Relaxed point defects in AgGaSe2 (I-42d)

Each is one defect in a periodic cell, named by the atoms that it adds and removes. Nearby atoms may have rearranged, and its site needn't be the most stable one. Unless it was free, the lattice is the bulk crystal's, which may come from another functional.

One Ga vacancy (Ag12Ga11Se24, charge -3), relaxed in r2SCAN:
47
Lattice="-9.0262 3.0087 -5.4952 -3.0087 9.0262 5.4952 3.0087 9.0262 -5.4952" pbc="T T T"
Ag -6.015 12.023 -10.895
Ga -3.023 11.915 -8.233
Ag -5.846 9.149 -8.071
Ag -6.186 14.92 -8.09
Se -7.527 7.363 -6.858
Se -4.574 10.989 -6.785
Se -7.501 13.157 -6.74
Ag -3.22 9.111 -5.692
Ag -8.919 14.999 -5.645
Ga -6.016 5.997 -5.51
Ga -0.044 12.046 -5.5
Ga -6.007 17.995 -5.503
Ag -8.98 9.139 -5.304
Ag -3.032 14.883 -5.286
Se -7.119 10.548 -4.24
Se -1.391 10.536 -4.185
Se -4.912 13.486 -4.232
Se -7.304 4.53 -4.091
Se -4.718 7.5 -4.126
Se -7.348 16.575 -4.088
Se 1.287 7.53 -4.035
Ag -8.888 11.861 -2.893
Ag -3.129 12.18 -2.884
Ag -2.999 6.041 -2.751
Ga -6.161 9.002 -2.798
Ga -5.909 15.021 -2.808
Ga -0.007 9.191 -2.699
Ga 0.005 15.038 -2.733
Ag -3.041 18.048 -2.732
Se -1.496 1.703 -1.361
Se -4.493 4.325 -1.42
Se -1.503 7.722 -1.379
Se -10.519 10.341 -1.366
Se -4.504 10.282 -1.437
Se -1.519 13.734 -1.365
Se -7.547 13.756 -1.446
Se -7.521 7.611 -1.333
Se -4.54 16.389 -1.3
Ag -5.967 12.074 -0.133
Ga -3.009 9.034 -0.023
Ga -2.981 15.095 0.029
Se -7.661 10.532 1.281
Se -1.695 4.506 1.377
Se -4.318 7.512 1.377
Se -1.67 10.514 1.38
Se -4.299 13.526 1.36
Ga -2.967 12.031 2.751

One Ga vacancy (Ag12Ga11Se24, charge -2, atomic moments summing to 0.7 μB), relaxed in r2SCAN:
47
Lattice="-9.0262 3.0087 -5.4952 -3.0087 9.0262 5.4952 3.0087 9.0262 -5.4952" pbc="T T T"
Ag -6.007 12.032 -10.904
Ga -3.019 11.934 -8.242
Ag -5.871 9.109 -8.091
Ag -6.165 14.955 -8.115
Se -7.536 7.36 -6.844
Se -4.586 10.947 -6.812
Se -7.509 13.216 -6.759
Ag -3.193 9.128 -5.638
Ag -8.949 15.028 -5.568
Ga -6.014 5.994 -5.51
Ga -0.024 12.04 -5.507
Ga -6.004 18.012 -5.505
Ag -9.008 9.14 -5.299
Ag -3.062 14.861 -5.29
Se -7.117 10.546 -4.26
Se -1.375 10.549 -4.164
Se -4.952 13.471 -4.229
Se -7.309 4.536 -4.082
Se -4.712 7.512 -4.134
Se -7.329 16.569 -4.089
Se 1.308 7.519 -4.048
Ag -8.879 11.849 -2.901
Ag -3.134 12.197 -2.903
Ag -3.008 6.039 -2.762
Ga -6.138 9.012 -2.789
Ga -5.92 15.014 -2.778
Ga 0.008 9.137 -2.708
Ga 0.003 15.045 -2.731
Ag -3.026 18.044 -2.746
Se -1.49 1.695 -1.368
Se -4.497 4.326 -1.409
Se -1.504 7.715 -1.379
Se -10.517 10.346 -1.369
Se -4.489 10.301 -1.449
Se -7.555 13.741 -1.44
Se -1.523 13.73 -1.374
Se -7.506 7.625 -1.323
Se -4.537 16.398 -1.306
Ag -5.967 12.063 -0.126
Ga -3.016 9.035 -0.02
Ga -2.991 15.088 0.024
Se -7.662 10.536 1.293
Se -1.692 4.504 1.386
Se -4.324 7.499 1.36
Se -1.67 10.5 1.388
Se -4.302 13.527 1.359
Ga -2.968 12.034 2.75

One interstitial Se atom (Ag12Ga12Se25, charge -2), loosely relaxed in r2SCAN:
49
Lattice="-9.0262 3.0087 -5.4952 -3.0087 9.0262 5.4952 3.0087 9.0262 -5.4952" pbc="T T T"
Ag -5.984 8.89 -8.341
Ga -3.023 12.038 -8.249
Se -4.556 10.697 -6.937
Se -7.463 13.292 -6.937
Se -7.565 7.391 -6.788
Ga -6.061 6.066 -5.471
Ga -5.989 12.034 -5.503
Ga -0.033 12.038 -5.488
Ga -6.038 18.076 -5.471
Ag -3.063 9.155 -5.423
Ag -3.291 14.988 -5.406
Ag -9.12 13.732 -5.062
Se 1.361 7.501 -4.22
Se -7.327 10.475 -4.192
Se -7.246 16.455 -4.232
Se -7.367 4.515 -4.13
Se -4.729 7.567 -4.088
Se -1.318 10.587 -3.995
Se -4.765 13.383 -3.967
Ga 0.054 8.952 -2.863
Ag -9.004 6.114 -2.759
Ga -5.97 9.109 -2.723
Ag -8.751 12.017 -2.684
Ga -5.931 15.151 -2.733
Ag -3.222 6.044 -2.585
Se -2.198 14.331 -2.347
Ag -1.85 11.8 -1.722
Se -1.567 1.892 -1.473
Se -4.397 10.546 -1.537
Se -7.504 7.809 -1.376
Se -1.503 7.762 -1.436
Se -10.56 10.346 -1.372
Se -7.493 13.853 -1.321
Se -4.582 16.51 -1.263
Se -4.67 4.313 -1.248
Ga -3.02 9.152 -0.12
Ga -2.972 14.889 -0.067
Ag -0.12 6.037 0.007
Ag -5.967 12.016 -0.008
Se -1.395 13.004 0.559
Se -4.389 7.581 1.028
Se -1.76 4.55 1.401
Se -7.706 10.561 1.366
Se -4.588 13.718 1.442
Se -2.08 9.954 1.971
Ga -2.835 12.275 2.405
Ga -3.096 6.194 2.6
Ag -5.923 8.974 2.748
Ag -3.129 9.164 5.339

One interstitial Se atom (Ag12Ga12Se25, charge -1, atomic moments summing to 0.7 μB), loosely relaxed in r2SCAN:
49
Lattice="-9.0262 3.0087 -5.4952 -3.0087 9.0262 5.4952 3.0087 9.0262 -5.4952" pbc="T T T"
Ag -5.953 8.89 -8.355
Se -7.56 7.39 -6.87
Se -4.561 10.708 -6.945
Se -7.452 13.295 -6.929
Ga -6.081 6.057 -5.505
Ga -5.981 12.026 -5.492
Ga -6.029 18.064 -5.467
Ag -3.086 9.168 -5.423
Ag -3.269 14.96 -5.341
Ag -9.113 13.749 -5.071
Se 1.363 7.52 -4.199
Se -7.327 10.47 -4.184
Se -7.251 16.429 -4.237
Se -7.382 4.529 -4.14
Se -4.741 7.555 -4.122
Se -1.312 10.581 -4.022
Se -4.741 13.356 -3.932
Ga -6.045 3.025 -2.764
Ga 0.047 8.965 -2.837
Ag -8.981 6.128 -2.733
Ga -5.972 9.084 -2.734
Ag -8.765 12.017 -2.699
Ga -5.946 15.114 -2.74
Ag -3.232 6.047 -2.605
Se -2.146 14.304 -2.228
Ag -1.874 11.759 -1.764
Se -1.553 1.92 -1.477
Se -4.403 10.499 -1.505
Se -1.506 7.73 -1.428
Se -4.673 4.331 -1.261
Se -7.472 7.789 -1.341
Se -10.547 10.36 -1.346
Se -7.499 13.835 -1.327
Se -4.608 16.537 -1.3
Ag -0.128 0.153 -0.155
Ga -3.047 9.078 -0.113
Ga -3.041 3.034 -0.009
Ag -0.09 6.014 -0.001
Ag -5.988 12 -0.014
Ga -3.066 15.04 -0.026
Se -1.357 13.05 0.428
Se -4.403 7.549 1.138
Se -1.742 4.542 1.408
Se -7.715 10.558 1.376
Se -4.583 13.721 1.405
Se -2.083 9.991 1.928
Ga -2.863 12.284 2.364
Ga -3.024 6.182 2.634
Ag -5.931 9.034 2.783

One interstitial Ga atom (Ag12Ga13Se24, charge +3), loosely relaxed in r2SCAN:
49
Lattice="-9.0262 3.0087 -5.4952 -3.0087 9.0262 5.4952 3.0087 9.0262 -5.4952" pbc="T T T"
Ag -6.002 12.001 -10.941
Ag -6.053 8.999 -8.224
Ag -6.075 15.049 -8.218
Se -7.631 7.393 -6.869
Se -4.532 10.721 -6.94
Se -7.527 13.32 -6.864
Ga -6.242 6.034 -5.499
Ag -2.996 9.187 -5.52
Ga -5.993 12.021 -5.549
Ga -0.009 12.072 -5.456
Ag -8.963 14.993 -5.475
Ag -9.063 9.123 -5.401
Ga -3.01 6.02 -5.301
Se -4.745 7.523 -4.219
Se -4.649 13.509 -4.192
Se -7.364 16.598 -4.157
Se -7.38 4.511 -4.083
Se 1.333 7.541 -4.076
Se -7.243 10.506 -4.118
Se -1.304 10.539 -4.109
Ag -9.091 11.896 -2.951
Ga -6.012 15.035 -3.01
Ag -2.964 12.086 -2.778
Ga -6.013 3.027 -2.746
Ag -2.997 6.013 -2.726
Ga -0.03 9.028 -2.723
Ga -6.039 9.133 -2.571
Se -4.494 4.327 -1.387
Se -7.505 7.689 -1.373
Se -1.534 7.708 -1.355
Se -10.525 10.373 -1.37
Se -4.394 10.356 -1.381
Se -1.419 13.678 -1.391
Se -1.55 1.643 -1.286
Se -7.484 13.811 -1.339
Se -4.542 16.258 -1.337
Ga -9.024 9.035 -0.054
Ag -5.962 6.027 -0.017
Ag -6.009 11.843 0.012
Ga -2.777 15.026 -0.012
Ga -3.013 8.993 0.073
Se -4.275 13.529 1.274
Se -1.68 4.53 1.382
Se -4.345 7.504 1.423
Se -7.753 10.517 1.382
Se -1.702 10.575 1.396
Ag -5.962 9.147 2.618
Ga -2.967 6.023 2.755
Ga -3.02 11.894 2.905

One interstitial Ga atom (Ag12Ga13Se24, charge +2, atomic moments summing to 0.7 μB), loosely relaxed in r2SCAN:
49
Lattice="-9.0262 3.0087 -5.4952 -3.0087 9.0262 5.4952 3.0087 9.0262 -5.4952" pbc="T T T"
Ag -5.94 9.283 -8.397
Se -7.422 13.269 -6.974
Se -7.526 7.336 -6.906
Se -4.46 10.712 -6.86
Ag -9 3.041 -5.5
Ga -6.021 6.003 -5.487
Ga -6.001 11.975 -5.499
Ga -0.065 12.042 -5.486
Ag -3.039 15.002 -5.474
Ag -3.016 9.041 -5.403
Ag -8.77 14.418 -5.168
Se 1.226 7.588 -4.216
Se -7.345 10.487 -4.165
Se -7.315 16.511 -4.198
Se -7.364 4.539 -4.119
Se -4.723 7.516 -4.133
Se -1.353 10.562 -4.072
Se -4.732 13.519 -4.114
Ga -6.027 3.03 -2.783
Ag -9.027 6.096 -2.764
Ga -6.04 9.005 -2.763
Ag -8.978 12.012 -2.803
Ag -3.072 6.007 -2.743
Ga -0.07 9.031 -2.732
Ag -3.059 12.039 -2.704
Ga -6.051 14.979 -2.724
Se -4.621 16.451 -1.456
Se -4.545 4.324 -1.379
Se -7.517 7.702 -1.367
Se -1.52 7.677 -1.377
Se -4.554 10.329 -1.385
Se -10.554 10.374 -1.409
Se -7.554 13.698 -1.368
Se -1.567 13.797 -1.373
Se -1.581 1.672 -1.345
Ga -3.085 8.96 -0.073
Ga -9.014 9.08 -0.105
Ga -3.174 15.158 -0.101
Ag -0.017 5.979 -0.007
Ag -6.007 12.029 0.019
Ga -1.047 13.452 1.197
Se -7.755 10.538 1.34
Se -1.72 4.506 1.355
Se -4.371 7.502 1.358
Se -1.836 10.438 1.449
Se -4.347 13.578 1.356
Ga -2.991 6.048 2.696
Ag -6.034 9.062 2.674
Ga -3.139 12.03 2.815

Se in place of one Ag atom (Ag11Ga12Se25, charge +1), relaxed in r2SCAN:
48
Lattice="-9.0262 3.0087 -5.4952 -3.0087 9.0262 5.4952 3.0087 9.0262 -5.4952" pbc="T T T"
Ag -5.999 9.011 -8.375
Ag -6.082 15.079 -8.157
Se -4.557 10.719 -6.952
Se -7.494 7.356 -6.906
Se -7.541 13.339 -6.849
Ga -5.931 6.053 -5.577
Ag -3.011 9.079 -5.583
Ag -8.982 9.049 -5.495
Ga -6.015 12.02 -5.511
Ga -0.109 12.152 -5.434
Ag -9.04 15.027 -5.443
Se 2.492 9.565 -5.173
Se -4.648 7.548 -4.179
Se 1.244 7.523 -4.182
Se -1.341 10.529 -4.152
Se -4.676 13.51 -4.157
Se -7.256 4.649 -4.09
Se -7.306 10.524 -4.114
Se -7.278 16.502 -4.148
Ga -6.014 2.963 -2.794
Ag -3.019 6.041 -2.766
Ga -5.985 9.006 -2.774
Ga -6.016 14.973 -2.789
Ag -3.059 17.933 -2.785
Ga -0.041 9.072 -2.729
Ag -3.053 11.988 -2.75
Ag -9.063 11.872 -2.635
Se -1.645 1.778 -1.42
Se -4.555 4.358 -1.417
Se -7.445 7.667 -1.389
Se -1.499 7.698 -1.385
Se -4.513 10.313 -1.35
Se -7.522 13.674 -1.413
Se -1.48 13.659 -1.423
Se -4.551 16.293 -1.372
Se -10.551 10.289 -1.213
Ga -8.964 8.963 -0.051
Ga -3.018 14.941 -0.122
Ga -3.008 8.998 -0.003
Ag -5.999 12.042 0.016
Ag -5.966 6.048 0.07
Se -1.666 4.532 1.356
Se -4.256 7.504 1.431
Se -1.634 10.439 1.398
Se -7.68 10.503 1.365
Se -4.288 13.525 1.396
Ga -2.872 12.031 2.662
Ga -2.92 6.011 2.809

Se in place of one Ga atom (Ag12Ga11Se25, charge +1), relaxed in r2SCAN:
48
Lattice="-9.0262 3.0087 -5.4952 -3.0087 9.0262 5.4952 3.0087 9.0262 -5.4952" pbc="T T T"
Ag -6.043 8.939 -8.296
Se -4.441 10.584 -6.997
Se -7.616 13.467 -6.953
Se -7.53 7.317 -6.856
Ga -6.021 6.008 -5.496
Ag -2.975 9.005 -5.489
Ag 3 9.034 -5.484
Se -6.04 12.023 -5.528
Se -7.325 4.495 -4.126
Se -4.69 7.51 -4.135
Se 1.316 7.527 -4.112
Se -1.337 10.547 -4.138
Se -7.308 16.527 -4.148
Se -7.421 10.443 -4.014
Se -4.617 13.61 -4.032
Ga -5.968 3.001 -2.804
Ag -9.023 6.036 -2.806
Ga -0.056 9.008 -2.794
Ag -3.024 6.01 -2.726
Ga -5.975 8.968 -2.711
Ag -2.971 12.024 -2.704
Ag -9.073 12.059 -2.696
Ga -6.03 15.081 -2.7
Se -1.507 1.695 -1.369
Se -4.536 4.313 -1.367
Se -7.543 7.695 -1.386
Se -1.505 7.712 -1.369
Se -10.547 10.336 -1.354
Se -4.514 10.339 -1.368
Se -7.516 13.728 -1.37
Se -1.516 13.751 -1.368
Se -4.482 16.368 -1.371
Ga -3.014 3.007 -0.02
Ag -0.024 5.988 0.002
Ag -6.002 6.056 -0.002
Ga -9.023 9.031 -0.013
Ga -3.007 9.029 -0.002
Ag -5.996 12.049 0.008
Ag -0.061 12.069 0.037
Ga -3.016 15.04 0.024
Se -7.677 10.509 1.345
Se -1.72 4.51 1.372
Se -4.312 7.528 1.373
Se -1.707 10.53 1.384
Se -4.328 13.545 1.391
Ga -3.013 6.023 2.748
Ag -5.996 9.033 2.748
Ga -3.021 12.033 2.753

Ag in place of one Se atom (Ag13Ga12Se23, charge +1), relaxed in r2SCAN:
48
Lattice="-9.0262 3.0087 -5.4952 -3.0087 9.0262 5.4952 3.0087 9.0262 -5.4952" pbc="T T T"
Ag -5.967 8.993 -8.175
Ag -6.313 15.274 -7.995
Se -4.478 10.738 -6.883
Se -7.473 13.279 -6.9
Se -7.497 7.299 -6.842
Ag -8.972 9.074 -5.565
Ag -2.968 9.022 -5.535
Ga -5.965 12.013 -5.467
Ag -8.962 15.022 -5.544
Ag -2.967 15.025 -5.471
Ga -5.988 18.041 -5.468
Ga -6.022 5.962 -5.439
Se -4.696 7.533 -4.157
Ag -7.665 4.529 -4.097
Se -7.315 10.532 -4.123
Se -1.296 10.534 -4.131
Se -4.69 13.547 -4.107
Se -7.319 16.535 -4.119
Se 1.314 7.435 -4.049
Ga -6.025 3.047 -2.812
Ag -3.037 6.015 -2.776
Ga -5.999 9.023 -2.766
Ga -0.014 9.005 -2.769
Ag -9.004 12.059 -2.769
Ag -3.006 12.033 -2.733
Ga -6.017 15.037 -2.727
Se -4.515 4.32 -1.398
Se -7.489 7.695 -1.369
Se -1.517 7.709 -1.401
Se -4.51 10.335 -1.381
Se -10.477 10.351 -1.373
Se -7.524 13.712 -1.352
Se -1.469 13.719 -1.383
Se -4.475 16.346 -1.381
Se -1.449 1.747 -1.345
Ag -0.266 17.827 -0.225
Ga -3.018 3.022 0.001
Ga -2.999 9.036 -0.016
Ag -5.99 12.037 -0.003
Ga -2.999 15 -0.01
Se -1.696 4.589 1.3
Se -1.657 10.534 1.339
Se -4.316 7.55 1.379
Se -7.691 10.535 1.379
Se -4.309 13.527 1.383
Ga -2.948 12.04 2.712
Ga -3.008 6.05 2.751
Ag -5.973 9.069 2.784

Ag in place of one Se atom (Ag13Ga12Se23, charge +3), loosely relaxed in r2SCAN:
48
Lattice="-9.0262 3.0087 -5.4952 -3.0087 9.0262 5.4952 3.0087 9.0262 -5.4952" pbc="T T T"
Ag -6.146 8.633 -8.132
Ag -6.482 15.291 -7.796
Ga -2.588 11.341 -7.586
Se -4.793 10.759 -7.087
Se -7.611 13.268 -6.794
Se -7.843 7.359 -6.643
Ga -5.669 6.774 -6.047
Ag -3.048 9.41 -5.653
Ga -5.949 17.916 -5.473
Ga -6.033 12.085 -5.425
Se -4.574 7.691 -4.165
Se -1.223 10.53 -4.134
Se -7.338 10.585 -4.077
Se -4.566 13.475 -4.125
Se -7.273 16.49 -4.081
Se 1.353 7.389 -4.012
Ag -9.222 11.964 -2.894
Ag -3.122 5.926 -2.837
Ga -0.009 8.943 -2.754
Ga -6.024 9.076 -2.761
Ga -5.803 15.038 -2.818
Ga -0.099 15.063 -2.797
Ag -2.962 11.882 -2.691
Ag -2.821 17.95 -2.495
Se -7.642 13.918 -1.564
Se -1.694 7.749 -1.505
Se -7.472 7.641 -1.424
Se -1.553 13.745 -1.413
Se -1.441 1.742 -1.289
Se -4.495 4.243 -1.312
Se -10.511 10.259 -1.296
Se -4.636 10.417 -1.314
Se -4.555 16.399 -1.275
Ag -0.245 17.806 -0.201
Ag -8.922 12.111 -0.074
Ag 0.021 12.149 -0.062
Ag -5.968 6.024 0.007
Ag -0.158 6.392 0.045
Ga -3.059 9.11 -0.043
Ag -6.095 12.262 -0.05
Ga -3.01 15.04 0.02
Ga -2.906 3.073 0.103
Se -4.339 7.576 1.347
Se -1.693 10.599 1.297
Se -1.642 4.647 1.386
Se -7.591 10.418 1.44
Se -4.341 13.547 1.373
Ga -3.034 12.01 2.69

Ag in place of one Se atom (Ag13Ga12Se23, charge -1), relaxed in r2SCAN:
48
Lattice="-9.0262 3.0087 -5.4952 -3.0087 9.0262 5.4952 3.0087 9.0262 -5.4952" pbc="T T T"
Ag -5.796 9.26 -8.421
Ga -3.414 11.884 -8.204
Ag -6.214 15.188 -8.016
Se -7.516 7.638 -7.207
Se -7.43 13.21 -6.862
Se -4.449 10.43 -6.526
Ag -8.958 9.057 -5.56
Ga -6.44 6.18 -5.541
Ag -8.947 14.958 -5.539
Ga -5.974 11.885 -5.405
Ag -2.743 8.784 -5.285
Se -4.763 7.522 -4.168
Se 1.28 7.531 -4.184
Se -4.697 13.535 -4.157
Se -7.294 16.521 -4.18
Ag -7.513 4.528 -4.11
Se -1.261 10.575 -4.054
Se -7.398 10.536 -4.004
Ga -5.961 9.009 -2.765
Ag -3.144 6.004 -2.731
Ga 0.003 9.001 -2.747
Ag -3.057 12.049 -2.716
Ga -6.024 15.012 -2.746
Ag -8.97 12.217 -2.649
Se -4.521 4.132 -1.463
Se -4.406 16.34 -1.479
Se -7.421 7.642 -1.361
Se -1.547 7.712 -1.405
Se -10.395 10.314 -1.394
Se -1.434 13.711 -1.381
Se -1.377 1.788 -1.333
Se -4.564 10.375 -1.313
Se -7.578 13.933 -1.293
Ag -5.84 5.884 -0.061
Ga -2.999 3.034 -0.006
Ga -8.901 8.976 0.028
Ga -3.004 9.059 -0.007
Ag -6.252 12.029 -0.03
Ga -3.015 14.996 -0.046
Se -1.646 4.556 1.332
Se -4.419 13.543 1.273
Se -4.288 7.516 1.373
Se -1.702 10.567 1.371
Se -7.752 10.474 1.48
Ga -3.006 12.178 2.671
Ga -2.948 6.038 2.752
Ag -5.878 9.132 2.759
Ag -3.081 8.86 5.272

Ag in place of one Se atom (Ag13Ga12Se23, charge -3), relaxed in r2SCAN:
48
Lattice="-9.0262 3.0087 -5.4952 -3.0087 9.0262 5.4952 3.0087 9.0262 -5.4952" pbc="T T T"
Ag -6.021 9.189 -8.499
Ga -3.628 11.86 -8.51
Ag -6.493 15.21 -8
Se -7.522 7.468 -7.164
Se -7.551 13.136 -6.876
Se -4.569 10.428 -6.696
Ga -6.407 5.879 -5.595
Ag -8.973 8.954 -5.549
Ga -6.008 11.878 -5.471
Ag -2.79 8.936 -5.361
Ag -7.938 3.829 -5.023
Se 1.268 7.598 -4.352
Se -4.77 7.537 -4.287
Se -4.677 13.536 -4.283
Se -7.317 16.513 -4.198
Se -1.21 10.567 -4.093
Se -7.431 10.528 -4.041
Ag -6.798 5.401 -3.008
Ga -0.069 8.884 -2.834
Ga -6.001 8.98 -2.837
Ag -3.046 12.035 -2.831
Ga -6.008 14.979 -2.823
Ag -3.338 5.967 -2.698
Ag -9.148 12.073 -2.616
Se -4.601 3.95 -1.563
Se -1.593 7.605 -1.435
Se -7.513 7.658 -1.428
Se -4.569 10.344 -1.411
Se -1.531 13.733 -1.424
Se -7.508 13.779 -1.4
Se -4.474 16.275 -1.437
Se -1.063 1.43 -1.225
Se -10.671 10.587 -1.047
Ag -5.714 5.896 -0.275
Ga -2.827 2.92 -0.206
Ag 0.062 12.042 -0.158
Ga -3.04 9.006 -0.068
Ga -9.024 9.086 -0.037
Ag -6.215 11.928 0.013
Ga -3.064 14.927 0.029
Se -1.682 10.526 1.244
Se -1.781 4.598 1.289
Se -4.366 7.53 1.311
Se -4.451 13.452 1.4
Se -7.767 10.407 1.522
Ga -3.015 11.987 2.713
Ga -2.921 6.157 2.824
Ag -5.871 9.087 2.88

Ag in place of one Se atom (Ag13Ga12Se23, charge +2, atomic moments summing to 0.7 μB), loosely relaxed in r2SCAN:
48
Lattice="-9.0262 3.0087 -5.4952 -3.0087 9.0262 5.4952 3.0087 9.0262 -5.4952" pbc="T T T"
Ag -6.125 8.718 -8.007
Ag -6.511 15.24 -7.864
Ga -2.333 10.965 -7.389
Se -4.774 10.83 -7.148
Se -7.613 13.262 -6.765
Se -7.847 7.324 -6.627
Ga -5.626 6.834 -6.086
Ag -8.975 15.173 -5.57
Ag -3.119 9.249 -5.54
Ga -5.98 12.038 -5.478
Ga -5.941 17.917 -5.514
Se -4.57 13.505 -4.177
Se -4.63 7.599 -4.091
Se -1.229 10.543 -4.102
Se -7.279 16.532 -4.079
Se 1.322 7.372 -3.993
Se -7.308 10.62 -4.039
Ag -9.248 11.971 -2.914
Ga -5.804 15.049 -2.858
Ag -3.08 5.906 -2.725
Ga -0.012 8.974 -2.744
Ga -6.052 9.054 -2.736
Ag -2.99 11.927 -2.723
Ag -2.9 18.056 -2.518
Se -7.632 13.954 -1.588
Se -7.505 7.591 -1.461
Se -1.666 7.76 -1.462
Se -4.531 4.195 -1.371
Se -1.542 13.743 -1.419
Se -1.453 1.767 -1.257
Se -10.537 10.281 -1.303
Se -4.618 10.409 -1.348
Se -4.538 16.381 -1.299
Ag -0.319 17.802 -0.189
Ag -8.945 12.228 -0.095
Ag -6.058 12.255 -0.077
Ag -5.901 6.018 -0.046
Ga -3.074 9.109 -0.033
Ga -3.014 15.027 0.004
Ga -2.965 3.131 0.098
Ag -0.08 6.398 0.056
Se -7.619 10.445 1.286
Se -1.699 10.622 1.279
Se -1.66 4.685 1.377
Se -4.372 7.612 1.369
Se -4.347 13.55 1.376
Ga -3.109 6.074 2.707
Ga -3.054 12.001 2.692

Ag in place of one Se atom (Ag13Ga12Se23, charge -2, atomic moments summing to 0.6 μB), relaxed in r2SCAN:
48
Lattice="-9.0262 3.0087 -5.4952 -3.0087 9.0262 5.4952 3.0087 9.0262 -5.4952" pbc="T T T"
Ag -6.014 9.228 -8.525
Ga -3.563 11.869 -8.45
Ag -6.453 15.168 -7.975
Se -7.523 7.498 -7.191
Se -7.551 13.134 -6.864
Se -4.564 10.427 -6.695
Ga -6.423 5.891 -5.659
Ag -8.939 8.995 -5.575
Ga -6.006 11.875 -5.461
Ag -2.808 8.891 -5.402
Ag -7.916 3.804 -5.079
Se 1.286 7.632 -4.377
Se -4.801 7.511 -4.281
Se -4.671 13.535 -4.29
Se -7.331 16.497 -4.187
Se -1.258 10.543 -4.075
Se -7.433 10.546 -4.022
Ag -6.783 5.395 -3.096
Ga -0.049 8.882 -2.825
Ga -5.999 8.993 -2.841
Ag -3.08 12.036 -2.812
Ga -6.002 14.972 -2.827
Ag -3.356 5.979 -2.687
Ag -9.162 12.097 -2.582
Se -4.513 3.934 -1.511
Se -4.457 16.283 -1.47
Se -7.487 7.632 -1.435
Se -1.588 7.607 -1.441
Se -4.564 10.33 -1.395
Se -1.523 13.703 -1.414
Se -7.508 13.786 -1.398
Se -1.165 1.553 -1.197
Se -10.642 10.456 -1.137
Ag -5.729 5.875 -0.298
Ga -2.875 2.933 -0.053
Ga -3.021 9.004 -0.056
Ag 0.042 11.997 -0.114
Ga -9.014 9.012 -0.021
Ag -6.193 11.944 0.006
Ga -3.049 14.962 0.01
Se -1.709 4.608 1.335
Se -4.366 7.521 1.325
Se -1.718 10.532 1.298
Se -4.458 13.506 1.361
Se -7.773 10.414 1.476
Ga -3.062 12.05 2.705
Ga -2.999 6.109 2.798
Ag -5.878 9.124 2.87

Ag in place of one Ga atom (Ag13Ga11Se24, charge -2), relaxed in r2SCAN:
48
Lattice="-9.0262 3.0087 -5.4952 -3.0087 9.0262 5.4952 3.0087 9.0262 -5.4952" pbc="T T T"
Ag -6.034 12.049 -10.938
Ag -6.022 8.978 -8.302
Se -4.47 10.662 -7.061
Se -7.625 13.446 -6.976
Se -7.532 7.331 -6.872
Ag -3.141 9.054 -5.556
Ga -6.001 6.013 -5.512
Ag -6.03 12.03 -5.492
Ga -0.074 12.049 -5.514
Ga -5.989 17.982 -5.497
Ag -9.017 9.024 -5.445
Ag -2.944 14.995 -5.373
Se -1.421 10.543 -4.2
Se -7.284 4.498 -4.145
Se -4.735 7.52 -4.112
Se 1.276 7.56 -4.078
Se -7.282 16.497 -4.119
Se -7.426 10.439 -3.995
Se -4.593 13.572 -3.992
Ga -5.981 2.89 -2.824
Ag -9.054 6.001 -2.811
Ga -0.049 9.153 -2.77
Ag -3.019 6.052 -2.729
Ga -6.135 8.97 -2.727
Ag -9.04 12.017 -2.681
Ag -2.977 12.034 -2.658
Ga 0.004 15.037 -2.717
Ga -5.881 15.055 -2.747
Ag -3.033 18.057 -2.747
Se -1.526 1.709 -1.361
Se -4.533 4.31 -1.439
Se -1.485 7.729 -1.382
Se -4.514 10.263 -1.391
Se -7.502 13.782 -1.413
Se -7.52 7.577 -1.321
Se -10.544 10.303 -1.307
Se -1.491 13.764 -1.309
Se -4.509 16.424 -1.292
Ag -5.934 12.093 -0.109
Ga -2.994 9.014 -0.007
Ag -0.004 12.011 -0.002
Ga -2.999 15.098 0.02
Se -7.615 10.52 1.236
Se -1.754 4.525 1.34
Se -4.289 7.539 1.413
Se -1.704 10.524 1.402
Se -4.314 13.56 1.378
Ga -3.02 12.035 2.755

Ag in place of one Ga atom (Ag13Ga11Se24, charge -1, atomic moments summing to 0.8 μB), relaxed in r2SCAN:
48
Lattice="-9.0262 3.0087 -5.4952 -3.0087 9.0262 5.4952 3.0087 9.0262 -5.4952" pbc="T T T"
Ag -6.029 12.055 -10.95
Ag -6.01 8.951 -8.32
Se -4.491 10.67 -7.069
Se -7.618 13.416 -6.956
Se -7.531 7.334 -6.869
Ag -3.129 9.082 -5.568
Ga -6.004 6.021 -5.506
Ag -6.009 12.037 -5.47
Ga -0.06 12.038 -5.52
Ga -5.982 17.997 -5.503
Ag -9.032 9.002 -5.443
Ag -2.96 15.015 -5.401
Se -1.404 10.541 -4.176
Se -7.288 4.503 -4.138
Se -4.724 7.538 -4.124
Se 1.299 7.548 -4.087
Se -7.268 16.489 -4.126
Se -7.446 10.448 -4.012
Se -4.602 13.604 -3.997
Ga -5.974 2.908 -2.829
Ag -9.062 5.994 -2.802
Ga -0.051 9.095 -2.766
Ag -3.026 18.055 -2.755
Ag -3.034 6.052 -2.733
Ga -6.11 8.989 -2.74
Ag -9.051 12.014 -2.679
Ag -2.994 12.041 -2.679
Ga 0.007 15.039 -2.725
Ga -5.911 15.058 -2.698
Se -1.522 1.702 -1.367
Se -4.537 4.31 -1.423
Se -1.493 7.712 -1.373
Se -4.512 10.28 -1.391
Se -7.514 13.764 -1.396
Se -7.517 7.599 -1.343
Se -10.549 10.302 -1.31
Se -1.505 13.751 -1.333
Se -4.501 16.429 -1.288
Ag -5.935 12.09 -0.094
Ga -2.989 9.023 -0.003
Ag -0.004 12.023 0
Ga -3.003 15.086 0.032
Se -7.618 10.521 1.248
Se -1.745 4.5 1.361
Se -4.289 7.534 1.398
Se -1.697 10.53 1.402
Se -4.32 13.561 1.386
Ga -3.019 12.04 2.756
